Relaxed structures: Fddd TiSi2(111) on P21/m In6S7(001)

3 cells of TiSi2(111) on 2 of In6S7(001), with [2-1-1] along [010]; the film is strained by +3.9% and +1.2% in the plane and −0.8% along its normal. The learned potential PET-MAD placed the film on the substrate, for up to three pairs of terminations. DFT then relaxed up to 6 Å on each side of the interface, with the rest of the substrate held and the rest of the film rigid, and the same atoms of each slab alone.

The interface (48 In, 56 S, 48 Si and 24 Ti atoms), relaxed in r2SCAN+rVV10:
176
Lattice="-7.7715 0 0 -3.8858 -9.1297 0 0 0 61.44" pbc="T T F"
S -8.749 -7.086 6.511
S -4.863 -7.086 6.511
In -10.692 -8.528 7.539
In -6.806 -8.528 7.539
S -4.864 -1.125 7.737
S -0.978 -1.125 7.737
In -8.746 -5.742 8.642
In -4.861 -5.742 8.642
In -8.747 -3.058 9.352
In -4.861 -3.058 9.352
S -10.689 -7.07 9.659
S -6.803 -7.07 9.659
S -6.805 -2.307 10.827
S -2.919 -2.307 10.827
In -8.732 -8.938 11.199
In -4.846 -8.938 11.199
S -8.743 -5.166 12.207
S -4.857 -5.166 12.207
In -6.8 -3.714 13.046
In -2.914 -3.714 13.046
S -10.686 -8.105 13.276
S -6.8 -8.105 13.276
In -8.743 -6.649 14.272
In -4.857 -6.649 14.272
S -4.857 -2.123 14.255
S -0.971 -2.123 14.255
In -6.8 -0.454 15.334
In -2.914 -0.454 15.334
S -6.8 -4.981 15.35
S -2.914 -4.981 15.35
S -8.743 -8.128 16.329
S -4.857 -8.128 16.329
In -8.743 -3.39 16.56
In -4.857 -3.39 16.56
S -6.8 -1.938 17.399
S -2.914 -1.938 17.399
In -10.686 -7.599 18.595
In -6.8 -7.599 18.595
S -8.743 -4.956 18.628
S -4.857 -4.956 18.628
In -6.8 -4.116 20.043
In -2.914 -4.116 20.043
S -4.857 -0.156 20.266
S -0.971 -0.156 20.266
In -6.8 -1.598 21.173
In -2.914 -1.598 21.173
S -6.8 -6.145 21.695
S -2.914 -6.145 21.695
In -8.743 -7.828 22.439
In -4.857 -7.828 22.439
S -8.743 -3.303 23.127
S -4.857 -3.303 23.127
S -6.8 -0.248 23.32
S -2.914 -0.248 23.32
In -6.8 -4.854 24.009
In -2.914 -4.854 24.009
S -8.743 -6.536 24.752
S -4.857 -6.536 24.752
In -4.857 -1.954 25.274
In -0.971 -1.954 25.274
S -6.8 -3.396 26.181
S -2.914 -3.396 26.181
In -8.743 -8.565 26.404
In -4.857 -8.565 26.404
S -10.686 -7.726 27.819
S -6.8 -7.726 27.819
In -8.743 -5.082 27.852
In -4.857 -5.082 27.852
S -4.857 -1.614 29.048
S -0.971 -1.614 29.048
In -6.8 -0.162 29.888
In -2.914 -0.162 29.888
S -6.8 -4.553 30.118
S -2.914 -4.553 30.118
S -8.743 -7.7 31.097
S -4.857 -7.7 31.097
In -8.743 -3.097 31.114
In -4.857 -3.097 31.114
In -6.8 -6.032 32.175
In -2.914 -6.032 32.175
S -6.8 -1.429 32.192
S -2.914 -1.429 32.192
S -8.743 -4.576 33.171
S -4.857 -4.576 33.171
In -8.743 -8.967 33.402
In -4.857 -8.967 33.402
S -10.686 -7.516 34.241
S -6.8 -7.516 34.241
S -0.92 -1.488 35.35
In -2.932 -4.233 35.408
S -4.9 -1.41 35.467
In -6.781 -4.036 35.613
In -2.85 -0.6 36.671
In -6.868 -0.447 36.887
S -8.794 -5.865 37.388
In -6.702 -7.198 37.72
S -4.826 -5.572 37.83
S -6.944 -2.682 38.175
In -10.705 -7.261 38.535
S -2.692 -2.309 38.666
In -8.763 -4.229 39.405
In -4.947 -3.479 39.5
S -6.522 -8.34 40.167
Si -3.008 -1.35 40.776
S -6.434 -0.173 40.897
Si -3.184 -6.62 41.097
Si -7.128 -3.597 41.51
Si -3.509 -4.273 41.934
Si -7.345 -7.265 41.99
Ti -4.933 -8.355 42.118
Ti -5.054 -2.203 42.083
Ti -8.956 -5.295 42.158
Si -7.415 -1.378 42.446
Ti -9.674 -8.226 43.044
Ti -1.954 -2.292 43.004
Ti -5.823 -5.306 43.087
Si -3.469 -0.207 43.345
Si -3.506 -6.305 43.521
Si -7.662 -3.645 43.776
Si -4.299 -3.227 44.325
Si -8.142 -6.284 44.381
Si -0.374 -0.126 44.442
Si -5.87 -7.361 44.607
Si -2.113 -4.375 44.623
Si -5.862 -1.248 44.593
Si -2.747 -1.327 45.505
Si -10.509 -7.407 45.584
Si -6.548 -4.326 45.706
Ti -8.147 -8.399 45.82
Ti -4.27 -5.345 45.86
Ti -8.155 -2.268 45.854
Ti -5.03 -8.416 46.81
Ti -8.915 -5.372 46.81
Ti -5.03 -2.329 46.81
Si -6.545 -6.349 47.105
Si -2.659 -3.306 47.105
Si -6.545 -0.263 47.105
Si -3.428 -6.357 48.039
Si -7.314 -3.314 48.039
Si -3.428 -0.271 48.039
Si -8.955 -7.469 48.306
Si -5.069 -4.426 48.306
Si -1.183 -1.383 48.306
Si -5.84 -7.476 49.236
Si -1.954 -4.432 49.236
Si -5.84 -1.389 49.236
Ti -11.242 -8.453 49.537
Ti -7.356 -5.41 49.537
Ti -3.47 -2.366 49.537
Ti -8.108 -8.522 50.463
Ti -4.223 -5.478 50.463
Ti -8.108 -2.435 50.463
Si -9.628 -6.395 50.757
Si -5.743 -3.352 50.757
Si -1.857 -0.309 50.757
Si -6.489 -6.472 51.74
Si -2.604 -3.429 51.74
Si -6.49 -0.386 51.74
Si -4.225 -7.579 51.994
Si -8.111 -4.536 51.994
Si -4.225 -1.492 51.994
Si -8.896 -7.608 52.705
Si -5.01 -4.565 52.705
Si -1.125 -1.522 52.705
Ti -6.496 -8.566 53.334
Ti -2.611 -5.522 53.334
Ti -6.496 -2.479 53.334
Ti -11.118 -8.647 54.149
Ti -7.233 -5.604 54.149
Ti -3.347 -2.561 54.149
Si -4.907 -6.707 54.452
Si -8.793 -3.664 54.452
Si -4.907 -0.621 54.452
Si -8.916 -7.387 55.016
Si -5.03 -4.344 55.016
Si -1.144 -1.3 55.016

The strained slab of Fddd TiSi2(111) alone (48 Si and 24 Ti atoms), relaxed in r2SCAN+rVV10:
72
Lattice="-7.7715 0 0 -3.8858 -9.1297 0 0 0 26.88" pbc="T T F"
Si -3.454 -6.393 6.542
Si -7.339 -3.349 6.541
Si -3.454 -0.306 6.542
Si -7.439 -7.087 7.152
Si -3.553 -4.044 7.152
Si -7.439 -1.001 7.152
Ti -5.108 -8.19 7.442
Ti -8.994 -5.147 7.442
Ti -5.108 -2.103 7.442
Ti -9.71 -8.278 8.26
Ti -5.825 -5.235 8.26
Ti -1.939 -2.192 8.26
Si -3.463 -6.24 8.866
Si -7.348 -3.197 8.866
Si -3.463 -0.153 8.866
Si -8.123 -6.243 9.59
Si -4.238 -3.2 9.59
Si -0.352 -0.157 9.59
Si -5.866 -7.318 9.867
Si -1.98 -4.274 9.867
Si -5.866 -1.231 9.867
Si -10.484 -7.375 10.858
Si -6.598 -4.331 10.859
Si -2.712 -1.288 10.858
Ti -8.12 -8.32 11.116
Ti -4.234 -5.277 11.116
Ti -8.12 -2.233 11.116
Ti -5.016 -8.39 12.077
Ti -8.902 -5.347 12.077
Ti -5.017 -2.304 12.077
Si -6.532 -6.324 12.372
Si -2.646 -3.281 12.372
Si -6.532 -0.237 12.372
Si -3.415 -6.332 13.306
Si -7.301 -3.289 13.306
Si -3.415 -0.245 13.306
Si -8.942 -7.444 13.573
Si -5.056 -4.401 13.573
Si -1.17 -1.357 13.573
Si -5.826 -7.45 14.503
Si -1.941 -4.407 14.503
Si -5.826 -1.364 14.503
Ti -11.229 -8.427 14.804
Ti -7.343 -5.384 14.804
Ti -3.457 -2.341 14.804
Ti -8.095 -8.496 15.73
Ti -4.21 -5.453 15.73
Ti -8.095 -2.41 15.73
Si -9.615 -6.37 16.024
Si -5.729 -3.326 16.024
Si -1.844 -0.283 16.024
Si -6.476 -6.447 17.007
Si -2.591 -3.404 17.007
Si -6.476 -0.36 17.007
Si -4.212 -7.553 17.261
Si -8.097 -4.51 17.261
Si -4.212 -1.467 17.261
Si -8.883 -7.583 17.972
Si -4.997 -4.54 17.972
Si -1.111 -1.496 17.972
Ti -6.483 -8.54 18.601
Ti -2.597 -5.497 18.601
Ti -6.483 -2.454 18.601
Ti -11.105 -8.622 19.416
Ti -7.22 -5.579 19.416
Ti -3.334 -2.535 19.416
Si -4.894 -6.682 19.719
Si -8.78 -3.639 19.719
Si -4.894 -0.595 19.719
Si -8.903 -7.362 20.283
Si -5.017 -4.318 20.283
Si -1.131 -1.275 20.283
